Relaxed structures from a DFT study of the reaction HfCl4 → HfCl3* + Cl* (dissociative adsorption) on bare monoclinic ZrO2(-111)

They can include metastable forms and reference structures, such as a clean host or a free molecule. Learned potentials proposed many of the starting structures, and made any amorphous part.

A slab (72 O and 36 Zr atoms), relaxed in r2SCAN+rVV10 with the first 36 atoms held:
108
Lattice="11.9703 0 0 -4.9808 11.1149 0 0 0 25" pbc="T T F"
O 8.003 3.232 6
O 2.352 6.937 6
O -3.298 10.642 6
O 10.682 0.442 6.446
O 5.031 4.147 6.446
O -0.619 7.852 6.446
O 4.436 0.532 6.537
O -1.214 4.237 6.537
O 5.106 7.942 6.537
O 8.232 0.659 6.927
Zr 9.528 2.347 6.899
O 2.582 4.364 6.927
Zr 3.877 6.052 6.899
O -3.069 8.069 6.927
Zr -1.773 9.757 6.899
O 1.8 2.027 7.142
O 8.12 5.732 7.142
O 2.47 9.437 7.142
Zr 3.832 2.599 7.155
Zr -1.819 6.304 7.155
Zr 4.501 10.009 7.155
Zr 6.307 0.128 7.431
Zr 0.589 0.353 7.428
Zr 0.657 3.833 7.431
Zr 6.909 4.058 7.428
Zr 6.976 7.538 7.431
Zr 1.258 7.763 7.428
O 5.876 2.143 7.948
O 0.226 5.848 7.948
O 6.546 9.553 7.948
O -0.562 2.257 8.149
O 5.758 5.962 8.149
O 0.108 9.667 8.149
O 8.593 3.098 8.498
O 2.943 6.803 8.498
O -2.708 10.508 8.498
O 3.775 2.954 9.139
O -1.875 6.659 9.139
O 4.444 10.364 9.139
O 6.693 0.215 9.511
O 1.042 3.92 9.511
O 7.362 7.625 9.511
O 0.241 0.302 9.738
O 6.561 4.007 9.738
O 0.91 7.712 9.738
Zr 5.541 2.068 10.05
Zr -0.109 5.773 10.05
Zr 6.211 9.478 10.05
O 4.251 0.472 10.206
O -1.399 4.177 10.206
O 4.92 7.882 10.206
Zr -0.278 2.29 10.29
Zr 6.042 5.994 10.29
Zr 0.392 9.699 10.29
Zr 8.617 3.607 10.518
Zr 2.967 7.313 10.518
Zr -2.683 11.017 10.518
O 9.739 1.721 10.603
O 4.088 5.425 10.602
O -1.562 9.131 10.603
Zr 8.449 0.125 10.758
Zr 2.798 3.83 10.758
Zr -2.852 7.535 10.758
O 1.779 1.891 11.07
O 8.099 5.596 11.07
O 2.448 9.301 11.07
O 7.297 1.978 11.297
O 1.646 5.683 11.297
O -4.004 9.387 11.298
O 4.565 2.944 11.669
O -1.085 6.649 11.67
O 5.235 10.354 11.669
O -0.257 2.793 12.312
O 6.063 6.498 12.312
O 0.413 10.203 12.312
O 8.901 3.641 12.659
O 3.25 7.346 12.658
O -2.4 11.051 12.659
O 8.113 0.05 12.859
O 2.463 3.755 12.859
O -3.188 7.46 12.859
Zr 1.431 1.84 13.381
Zr 7.684 2.065 13.378
Zr 7.751 5.545 13.381
Zr 2.034 5.77 13.378
Zr 2.101 9.25 13.381
Zr -3.617 9.474 13.378
O 0.221 0.164 13.67
Zr 4.509 3.297 13.653
O 6.541 3.87 13.67
Zr -1.142 7.002 13.653
O 0.891 7.574 13.671
Zr 5.178 10.707 13.653
O 5.758 1.533 13.88
Zr -1.188 3.55 13.91
O 0.107 5.238 13.88
Zr 5.131 7.255 13.91
O 6.427 8.943 13.881
Zr -0.519 10.96 13.91
O 9.553 1.661 14.273
O 3.902 5.366 14.274
O -1.748 9.07 14.274
O 3.309 1.75 14.362
O -2.342 5.455 14.362
O 3.978 9.159 14.362
O 0.337 2.665 14.808
O 6.657 6.371 14.808
O 1.006 10.076 14.808

A slab (4 Cl, 1 Hf, 72 O and 36 Zr atoms), relaxed in r2SCAN+rVV10 with the first 36 atoms held:
113
Lattice="11.9703 0 0 -4.9808 11.1149 0 0 0 25" pbc="T T F"
O 8.003 3.232 6
O 2.352 6.937 6
O -3.298 10.642 6
O 10.682 0.442 6.446
O 5.031 4.147 6.446
O -0.619 7.852 6.446
O 4.436 0.532 6.537
O -1.214 4.237 6.537
O 5.106 7.942 6.537
O 8.232 0.659 6.927
Zr 9.528 2.347 6.899
O 2.582 4.364 6.927
Zr 3.877 6.052 6.899
O -3.069 8.069 6.927
Zr -1.773 9.757 6.899
O 1.8 2.027 7.142
O 8.12 5.732 7.142
O 2.47 9.437 7.142
Zr 3.832 2.599 7.155
Zr -1.819 6.304 7.155
Zr 4.501 10.009 7.155
Zr 6.307 0.128 7.431
Zr 0.589 0.353 7.428
Zr 0.657 3.833 7.431
Zr 6.909 4.058 7.428
Zr 6.976 7.538 7.431
Zr 1.258 7.763 7.428
O 5.876 2.143 7.948
O 0.226 5.848 7.948
O 6.546 9.553 7.948
O -0.562 2.257 8.149
O 5.758 5.962 8.149
O 0.108 9.667 8.149
O 8.593 3.098 8.498
O 2.943 6.803 8.498
O -2.708 10.508 8.498
O 3.771 2.957 9.14
O -1.875 6.673 9.134
O 4.449 10.363 9.134
O 6.693 0.212 9.512
O 1.047 3.922 9.514
O 7.366 7.627 9.514
O 0.246 0.303 9.735
O 6.561 4.011 9.737
O 0.911 7.719 9.744
Zr 5.538 2.077 10.046
Zr 6.215 9.473 10.048
Zr -0.107 5.778 10.066
O 4.252 0.471 10.205
O -1.401 4.174 10.179
O 4.919 7.881 10.201
Zr -0.272 2.298 10.283
Zr 6.046 6.004 10.295
Zr 0.382 9.712 10.317
Zr 8.619 3.613 10.515
Zr 2.965 7.276 10.498
Zr -2.683 11.024 10.51
O 9.744 1.723 10.592
O 4.093 5.425 10.592
O -1.556 9.138 10.624
Zr 8.461 0.15 10.732
Zr 2.789 3.844 10.775
Zr -2.839 7.525 10.765
O 1.781 1.895 11.07
O 8.095 5.597 11.073
O 2.469 9.287 11.056
O 7.293 1.977 11.289
O 1.652 5.692 11.31
O -3.991 9.397 11.304
O 4.561 2.942 11.669
O -1.128 6.605 11.657
O 5.245 10.358 11.653
O -0.256 2.823 12.296
O 6.072 6.529 12.315
O 0.461 10.252 12.353
O 8.906 3.612 12.634
O 3.269 7.353 12.66
O -2.35 11.079 12.665
O 8.12 0.042 12.827
O 2.444 3.788 12.869
O -3.19 7.456 12.879
Zr 2.216 9.178 13.204
Zr 1.426 1.877 13.367
Zr 7.689 2.041 13.371
Zr 7.756 5.527 13.367
O 0.836 7.635 13.434
Zr -3.601 9.473 13.367
Zr 2.036 5.798 13.462
O 0.249 0.175 13.598
Zr 4.527 3.322 13.644
O 6.558 3.841 13.642
Zr 5.212 10.732 13.631
Zr -1.155 6.998 13.676
Zr -1.197 3.563 13.899
O 0.118 5.253 13.88
Zr 5.16 7.25 13.944
O 6.471 8.957 13.927
Zr -0.598 11.028 13.913
O 5.787 1.476 13.952
O 4.014 5.313 14.171
O -1.666 9.087 14.158
O 9.563 1.648 14.254
O 3.315 1.776 14.311
O -2.357 5.395 14.315
O 4.019 9.191 14.283
O 0.329 2.668 14.796
O 6.681 6.354 14.81
O 1.154 9.938 14.879
Cl 2.373 7.1 15.98
Cl -0.944 7.183 16.503
Hf 0.687 8.973 16.455
Cl -1.023 10.76 16.66
Cl 1.872 9.619 18.341

A slab (4 Cl, 1 Hf, 72 O and 36 Zr atoms), relaxed in r2SCAN+rVV10 with the first 36 atoms held:
113
Lattice="11.9703 0 0 -4.9808 11.1149 0 0 0 25" pbc="T T F"
O 8.003 3.232 6
O 2.352 6.937 6
O -3.298 10.642 6
O 10.682 0.442 6.446
O 5.031 4.147 6.446
O -0.619 7.852 6.446
O 4.436 0.532 6.537
O -1.214 4.237 6.537
O 5.106 7.942 6.537
O 8.232 0.659 6.927
Zr 9.528 2.347 6.899
O 2.582 4.364 6.927
Zr 3.877 6.052 6.899
O -3.069 8.069 6.927
Zr -1.773 9.757 6.899
O 1.8 2.027 7.142
O 8.12 5.732 7.142
O 2.47 9.437 7.142
Zr 3.832 2.599 7.155
Zr -1.819 6.304 7.155
Zr 4.501 10.009 7.155
Zr 6.307 0.128 7.431
Zr 0.589 0.353 7.428
Zr 0.657 3.833 7.431
Zr 6.909 4.058 7.428
Zr 6.976 7.538 7.431
Zr 1.258 7.763 7.428
O 5.876 2.143 7.948
O 0.226 5.848 7.948
O 6.546 9.553 7.948
O -0.562 2.257 8.149
O 5.758 5.962 8.149
O 0.108 9.667 8.149
O 8.593 3.098 8.498
O 2.943 6.803 8.498
O -2.708 10.508 8.498
O 3.764 2.951 9.14
O -1.883 6.652 9.143
O 4.452 10.351 9.133
O 6.689 0.209 9.51
O 1.044 3.918 9.516
O 7.364 7.624 9.518
O 0.249 0.297 9.739
O 6.558 4.01 9.735
O 0.913 7.714 9.742
Zr 5.533 2.076 10.043
Zr -0.105 5.776 10.075
Zr 6.217 9.466 10.051
O 4.256 0.469 10.231
O -1.394 4.175 10.223
O 4.917 7.878 10.231
Zr -0.267 2.289 10.285
Zr 6.043 6 10.295
Zr 0.38 9.706 10.311
Zr 8.616 3.605 10.512
Zr 2.955 7.262 10.499
Zr -2.682 11.014 10.515
O 9.74 1.717 10.563
O 4.083 5.424 10.582
O -1.571 9.138 10.582
Zr 8.466 0.146 10.72
Zr 2.779 3.846 10.787
Zr -2.832 7.522 10.774
O 2.479 9.283 11.041
O 1.788 1.889 11.079
O 8.09 5.588 11.08
O 7.293 1.969 11.282
O 1.639 5.687 11.327
O -3.99 9.386 11.316
O 4.56 2.959 11.656
O -1.076 6.678 11.672
O 5.257 10.368 11.653
O -0.276 2.736 12.307
O 6.042 6.49 12.322
O 0.429 10.136 12.352
O 8.896 3.584 12.622
O 3.153 7.336 12.688
O -2.358 11.058 12.68
O 8.123 0.027 12.814
O 2.433 3.768 12.886
O -3.214 7.42 12.883
Zr 2.207 9.213 13.193
Zr 1.427 1.847 13.38
Zr 7.695 2.028 13.365
Zr 7.728 5.501 13.366
Zr -3.597 9.45 13.378
Zr 2.051 5.763 13.539
Zr 4.529 3.287 13.632
Zr 5.218 10.704 13.636
O 0.255 0.145 13.658
O 6.566 3.811 13.691
Zr -1.206 6.941 13.713
O 5.765 1.454 13.843
O 0.091 5.224 13.771
Zr -1.201 3.524 13.896
O 6.459 8.927 13.895
Zr -0.592 11.019 13.949
Zr 5.149 7.227 13.955
O 0.841 7.685 13.952
O 4.054 5.277 14.118
O -1.652 9.022 14.117
O 9.564 1.624 14.251
O 3.315 1.759 14.329
O -2.387 5.343 14.305
O 4.008 9.162 14.28
O 0.338 2.674 14.8
O 6.672 6.354 14.815
O 1.233 10.059 14.832
Hf 0.701 8.639 16.05
Cl 2.451 6.721 16.052
Cl -1.084 7.026 16.455
Cl -1.013 10.554 16.519
Cl 1.76 9.206 18.052

A slab (4 Cl, 1 Hf, 72 O and 36 Zr atoms), relaxed in r2SCAN+rVV10 with the first 36 atoms held:
113
Lattice="11.9703 0 0 -4.9808 11.1149 0 0 0 25" pbc="T T F"
O 8.003 3.232 6
O 2.352 6.937 6
O -3.298 10.642 6
O 10.682 0.442 6.446
O 5.032 4.147 6.446
O -0.619 7.852 6.446
O 4.436 0.532 6.537
O -1.214 4.237 6.537
O 5.106 7.942 6.537
O 8.232 0.659 6.926
Zr 9.528 2.347 6.899
O 2.582 4.364 6.926
Zr 3.877 6.052 6.899
O -3.069 8.069 6.926
Zr -1.773 9.757 6.899
O 1.8 2.027 7.142
O 8.12 5.732 7.142
O 2.47 9.437 7.142
Zr 3.832 2.599 7.155
Zr -1.819 6.304 7.155
Zr 4.501 10.009 7.155
Zr 6.307 0.128 7.431
Zr 0.589 0.353 7.428
Zr 0.657 3.833 7.431
Zr 6.909 4.058 7.428
Zr 6.976 7.538 7.431
Zr 1.258 7.762 7.428
O 5.876 2.143 7.948
O 0.226 5.848 7.948
O 6.546 9.553 7.948
O -0.562 2.257 8.149
O 5.758 5.962 8.149
O 0.108 9.667 8.149
O 8.593 3.098 8.498
O 2.943 6.803 8.498
O -2.708 10.508 8.498
O 3.775 2.957 9.137
O -1.885 6.651 9.137
O 4.444 10.363 9.137
O 6.69 0.213 9.519
O 1.039 3.918 9.509
O 7.368 7.628 9.514
O 0.236 0.291 9.737
O 6.566 4.007 9.739
O 0.911 7.72 9.734
Zr -0.102 5.776 10.05
Zr 5.526 2.077 10.066
Zr 6.213 9.471 10.061
O 4.255 0.463 10.229
O -1.396 4.17 10.229
O 4.918 7.88 10.19
Zr -0.295 2.289 10.262
Zr 6.055 6.003 10.286
Zr 0.394 9.703 10.308
Zr 8.613 3.597 10.515
Zr 2.961 7.31 10.522
Zr -2.676 10.971 10.494
O 9.732 1.708 10.58
O 4.107 5.441 10.599
O -1.569 9.131 10.57
Zr 8.443 0.115 10.755
Zr 2.82 3.876 10.755
Zr -2.859 7.539 10.777
O 1.781 1.882 11.018
O 8.113 5.58 11.081
O 2.445 9.298 11.079
O 7.297 1.978 11.315
O 1.655 5.697 11.285
O -3.992 9.391 11.332
O -1.089 6.688 11.636
O 4.561 2.957 11.67
O 5.197 10.312 11.664
O -0.283 2.711 12.321
O 6.111 6.576 12.285
O 0.4 10.13 12.358
O 8.953 3.599 12.666
O 3.222 7.344 12.666
O -2.355 11.089 12.666
O 2.449 3.758 12.832
O 8.101 0.041 12.869
O -3.199 7.456 12.881
Zr 1.463 1.748 13.121
O 0.178 0.199 13.432
Zr 7.656 2.032 13.393
Zr 7.766 5.563 13.382
Zr 2.113 9.195 13.368
Zr 2.042 5.741 13.452
Zr -3.581 9.497 13.465
O 6.577 3.859 13.601
O 0.046 5.116 13.625
Zr -1.125 6.953 13.622
Zr 5.18 10.712 13.64
Zr 4.558 3.37 13.697
O 0.904 7.503 13.74
O 5.699 1.509 13.867
Zr -1.239 3.54 13.865
Zr 5.157 7.274 13.889
O 6.475 8.989 13.956
Zr -0.496 10.867 14.016
O 4.058 5.382 14.088
O -1.616 8.963 14.127
O 9.575 1.649 14.286
O 3.998 9.14 14.328
O 3.138 1.906 14.406
O -2.33 5.399 14.365
O 6.678 6.372 14.789
O 1.052 10.036 14.838
O 0.534 2.603 14.873
Cl -2.864 10.931 15.948
Hf 2.089 2.543 16.112
Cl 1.779 5.054 16.1
Cl 4.501 3.217 16.497
Cl 1.32 2.182 18.289

A slab (4 Cl, 1 Hf, 72 O and 36 Zr atoms), relaxed in r2SCAN+rVV10 with the first 36 atoms held:
113
Lattice="11.9703 0 0 -4.9808 11.1149 0 0 0 25" pbc="T T F"
O 8.003 3.232 6
O 2.352 6.937 6
O -3.298 10.642 6
O 10.682 0.442 6.446
O 5.031 4.147 6.446
O -0.619 7.852 6.446
O 4.436 0.532 6.537
O -1.214 4.237 6.537
O 5.106 7.942 6.537
O 8.232 0.659 6.927
Zr 9.528 2.347 6.899
O 2.582 4.364 6.927
Zr 3.877 6.052 6.899
O -3.069 8.069 6.927
Zr -1.773 9.757 6.899
O 1.8 2.027 7.142
O 8.12 5.732 7.142
O 2.47 9.437 7.142
Zr 3.832 2.599 7.155
Zr -1.819 6.304 7.155
Zr 4.501 10.009 7.155
Zr 6.307 0.128 7.431
Zr 0.589 0.353 7.428
Zr 0.657 3.833 7.431
Zr 6.909 4.058 7.428
Zr 6.976 7.538 7.431
Zr 1.258 7.763 7.428
O 5.876 2.143 7.948
O 0.226 5.848 7.948
O 6.546 9.553 7.948
O -0.562 2.257 8.149
O 5.758 5.962 8.149
O 0.108 9.667 8.149
O 8.593 3.098 8.498
O 2.943 6.803 8.498
O -2.708 10.508 8.498
O 3.776 2.947 9.133
O -1.88 6.666 9.141
O 4.443 10.385 9.134
O 6.691 0.214 9.512
O 1.046 3.927 9.509
O 7.365 7.618 9.517
O 0.239 0.301 9.745
O 6.572 4.011 9.736
O 0.911 7.715 9.734
Zr -0.119 5.777 10.046
Zr 5.553 2.062 10.051
Zr 6.214 9.482 10.069
O 4.254 0.471 10.247
O -1.405 4.177 10.183
O 4.929 7.869 10.186
Zr -0.257 2.296 10.299
Zr 6.048 5.993 10.285
Zr 0.365 9.713 10.283
Zr 8.621 3.604 10.52
Zr 2.983 7.294 10.48
Zr -2.706 11 10.528
O 9.768 1.723 10.639
O 4.083 5.437 10.582
O -1.572 9.128 10.572
Zr 8.471 0.142 10.763
Zr 2.797 3.828 10.751
Zr -2.865 7.552 10.782
O 2.43 9.307 11.041
O 1.809 1.882 11.066
O 8.104 5.6 11.083
O 7.316 1.97 11.302
O 1.658 5.701 11.3
O -4.002 9.385 11.314
O 4.588 3.009 11.623
O -1.095 6.644 11.666
O 5.15 10.27 11.652
O -0.168 2.935 12.272
O 6.053 6.438 12.335
O 0.385 10.107 12.36
O 3.293 7.419 12.637
O 8.869 3.659 12.655
O -2.34 11.023 12.677
O 8.131 0.012 12.922
O 2.49 3.762 12.856
O -3.228 7.471 12.898
O 0.156 0.221 13.215
Zr 2.1 9.166 13.157
Zr 1.453 1.845 13.401
Zr 7.679 2.061 13.432
Zr 7.797 5.513 13.358
Zr 2.063 5.775 13.374
Zr -3.606 9.485 13.494
O 5.697 1.44 13.615
Zr 4.544 3.289 13.603
Zr -1.108 6.99 13.643
Zr 5.267 10.815 13.649
O 6.56 3.835 13.745
O 0.939 7.581 13.669
Zr -1.159 3.569 13.872
O 0.181 5.246 13.939
O 6.344 8.99 13.904
Zr -0.627 10.974 13.926
Zr 5.189 7.192 13.952
O 9.685 1.705 14.066
O -1.537 8.958 14.094
O 3.368 1.799 14.319
O -2.313 5.431 14.335
O 3.926 5.406 14.258
O 3.675 9.124 14.626
O 0.328 2.62 14.788
O 6.703 6.359 14.816
O 1.191 10.136 14.908
Cl -3.112 10.745 15.662
Hf 2.788 10.22 16.053
Cl 7.379 1.557 16.183
Cl 5.202 10.856 16.38
Cl 2.268 8.912 17.896

A slab (4 Cl, 1 Hf, 72 O and 36 Zr atoms), relaxed in r2SCAN+rVV10 with the first 36 atoms held:
113
Lattice="11.9703 0 0 -4.9808 11.1149 0 0 0 25" pbc="T T F"
O 8.003 3.232 6
O 2.352 6.937 6
O -3.298 10.642 6
O 10.682 0.442 6.446
O 5.031 4.147 6.446
O -0.619 7.852 6.446
O 4.436 0.532 6.537
O -1.214 4.237 6.537
O 5.106 7.942 6.537
O 8.232 0.659 6.927
Zr 9.528 2.347 6.899
O 2.582 4.364 6.927
Zr 3.877 6.052 6.899
O -3.069 8.069 6.927
Zr -1.773 9.757 6.899
O 1.8 2.027 7.142
O 8.12 5.732 7.142
O 2.47 9.437 7.142
Zr 3.832 2.599 7.155
Zr -1.819 6.304 7.155
Zr 4.501 10.009 7.155
Zr 6.307 0.128 7.431
Zr 0.589 0.353 7.428
Zr 0.657 3.833 7.431
Zr 6.909 4.058 7.428
Zr 6.976 7.538 7.431
Zr 1.258 7.763 7.428
O 5.876 2.143 7.948
O 0.226 5.848 7.948
O 6.546 9.553 7.948
O -0.562 2.257 8.149
O 5.758 5.962 8.149
O 0.108 9.667 8.149
O 8.593 3.098 8.498
O 2.943 6.803 8.498
O -2.708 10.508 8.498
O 3.771 2.965 9.141
O -1.885 6.674 9.149
O 4.451 10.374 9.115
O 6.683 0.211 9.5
O 1.051 3.916 9.521
O 7.373 7.615 9.514
O 0.247 0.298 9.744
O 6.578 4.037 9.738
O 0.914 7.713 9.737
Zr 5.529 2.076 10.039
Zr -0.115 5.78 10.066
Zr 6.231 9.465 10.054
O 4.251 0.473 10.23
O -1.398 4.18 10.181
O 4.914 7.873 10.177
Zr -0.257 2.283 10.296
Zr 6.043 6.016 10.295
Zr 0.382 9.71 10.286
Zr 8.624 3.632 10.509
Zr 2.966 7.276 10.49
Zr -2.698 10.989 10.537
O 9.755 1.725 10.598
O 4.09 5.429 10.605
O -1.55 9.133 10.581
Zr 8.463 0.155 10.69
Zr 2.781 3.836 10.785
Zr -2.839 7.56 10.807
O 2.458 9.291 11.042
O 1.823 1.867 11.096
O 8.097 5.633 11.137
O 7.292 1.988 11.261
O 1.65 5.697 11.331
O -4.002 9.37 11.308
O 5.159 10.293 11.608
O 4.58 2.974 11.654
O -1.091 6.653 11.673
O -0.213 2.854 12.277
O 6.057 6.577 12.324
O 0.453 10.211 12.331
O 8.917 3.588 12.595
O 3.222 7.362 12.661
O -2.284 10.927 12.699
O 8.115 0.065 12.797
O 2.455 3.77 12.888
O -3.098 7.581 12.997
O 0.158 0.217 13.182
Zr 2.233 9.233 13.196
Zr 7.703 2.063 13.338
Zr 1.439 1.831 13.411
Zr 7.718 5.562 13.377
Zr 2.072 5.78 13.473
Zr -3.677 9.544 13.533
Zr 4.542 3.331 13.621
Zr 5.185 10.774 13.564
O 6.583 3.874 13.667
Zr -1.149 6.89 13.708
O 0.127 5.202 13.786
O 0.91 7.625 13.789
O 5.799 1.508 13.872
Zr -1.195 3.527 13.859
O 6.416 9.025 13.908
Zr -0.532 11.037 13.885
Zr 5.121 7.283 13.95
O 9.569 1.649 14.225
O -2.385 5.334 14.248
O 4.025 5.337 14.161
O 3.378 1.783 14.266
O 4.001 9.212 14.256
O -1.171 8.951 14.518
O 0.311 2.613 14.79
O 6.668 6.429 14.811
O 1.208 10.094 14.838
Cl -3.223 10.737 15.679
Hf 0.415 8.584 15.832
Cl 2.478 7.143 16.15
Cl -0.92 6.608 16.433
Cl -0.012 9.848 17.757

A slab (4 Cl, 1 Hf, 72 O and 36 Zr atoms), relaxed in r2SCAN+rVV10 with the first 36 atoms held:
113
Lattice="11.9703 0 0 -4.9808 11.1149 0 0 0 25" pbc="T T F"
O 8.003 3.232 6
O 2.352 6.937 6
O -3.298 10.642 6
O 10.682 0.442 6.446
O 5.032 4.147 6.446
O -0.619 7.852 6.446
O 4.436 0.532 6.537
O -1.214 4.237 6.537
O 5.106 7.942 6.537
O 8.232 0.659 6.926
Zr 9.528 2.347 6.899
O 2.582 4.364 6.926
Zr 3.877 6.052 6.899
O -3.069 8.069 6.926
Zr -1.773 9.757 6.899
O 1.8 2.027 7.142
O 8.12 5.732 7.142
O 2.47 9.437 7.142
Zr 3.832 2.599 7.155
Zr -1.819 6.304 7.155
Zr 4.501 10.009 7.155
Zr 6.307 0.128 7.431
Zr 0.589 0.353 7.428
Zr 0.657 3.833 7.431
Zr 6.909 4.058 7.428
Zr 6.976 7.538 7.431
Zr 1.258 7.762 7.428
O 5.876 2.143 7.948
O 0.226 5.848 7.948
O 6.546 9.553 7.948
O -0.562 2.257 8.149
O 5.758 5.962 8.149
O 0.108 9.667 8.149
O 8.593 3.098 8.498
O 2.943 6.803 8.498
O -2.708 10.508 8.498
O 3.776 2.957 9.139
O -1.876 6.686 9.136
O 4.456 10.394 9.131
O 6.691 0.223 9.508
O 1.055 3.923 9.511
O 7.364 7.629 9.513
O 0.238 0.304 9.747
O 6.571 4.018 9.737
O 0.905 7.713 9.737
Zr 5.541 2.07 10.04
O -1.401 4.179 10.147
Zr -0.112 5.781 10.05
Zr 6.215 9.479 10.076
O 4.245 0.471 10.212
O 4.917 7.872 10.164
Zr -0.257 2.301 10.301
Zr 6.046 6.004 10.285
Zr 0.364 9.723 10.277
Zr 8.631 3.634 10.509
Zr 2.977 7.274 10.481
Zr -2.709 11.006 10.533
O 9.768 1.732 10.646
O 4.095 5.421 10.597
O -1.555 9.137 10.607
Zr 8.484 0.152 10.735
Zr 2.789 3.826 10.777
Zr -2.866 7.562 10.777
O 2.438 9.305 11.005
O 1.802 1.883 11.079
O 8.106 5.62 11.071
O 7.309 1.982 11.287
O 1.658 5.687 11.311
O -4.004 9.395 11.315
O 4.584 2.951 11.657
O -1.13 6.609 11.654
O 5.148 10.261 11.671
O -0.179 2.957 12.274
O 6.097 6.541 12.309
O 0.441 10.255 12.355
O 8.915 3.687 12.62
O 3.312 7.388 12.616
O -2.339 11.026 12.683
O 8.138 0.037 12.868
O 2.467 3.774 12.877
O -3.195 7.513 12.907
Zr 2.161 9.185 13.095
O 0.118 0.239 13.239
Zr 7.696 2.075 13.347
Zr 7.809 5.55 13.349
Zr 1.437 1.847 13.408
Zr 2.073 5.791 13.416
O 0.907 7.627 13.412
Zr -3.613 9.516 13.51
Zr 4.562 3.315 13.626
O 6.585 3.867 13.643
Zr -1.099 7.023 13.622
Zr 5.208 10.795 13.68
O 5.817 1.475 13.942
Zr -1.165 3.6 13.874
Zr 5.184 7.215 13.937
Zr -0.606 10.975 13.932
O 0.187 5.295 13.977
O 6.374 9.028 13.965
O 9.611 1.741 14.136
O -1.49 9.001 14.125
O 4.027 5.342 14.158
O 3.383 1.777 14.266
O -2.309 5.452 14.328
O 3.809 9.089 14.463
O 0.314 2.639 14.791
O 6.708 6.368 14.802
O 1.279 10.016 14.934
Cl -3.148 10.766 15.679
Cl 2.462 7.05 16.247
Hf 2.639 9.482 16.178
Cl 4.56 10.977 16.5
Cl 1.654 9.966 18.259
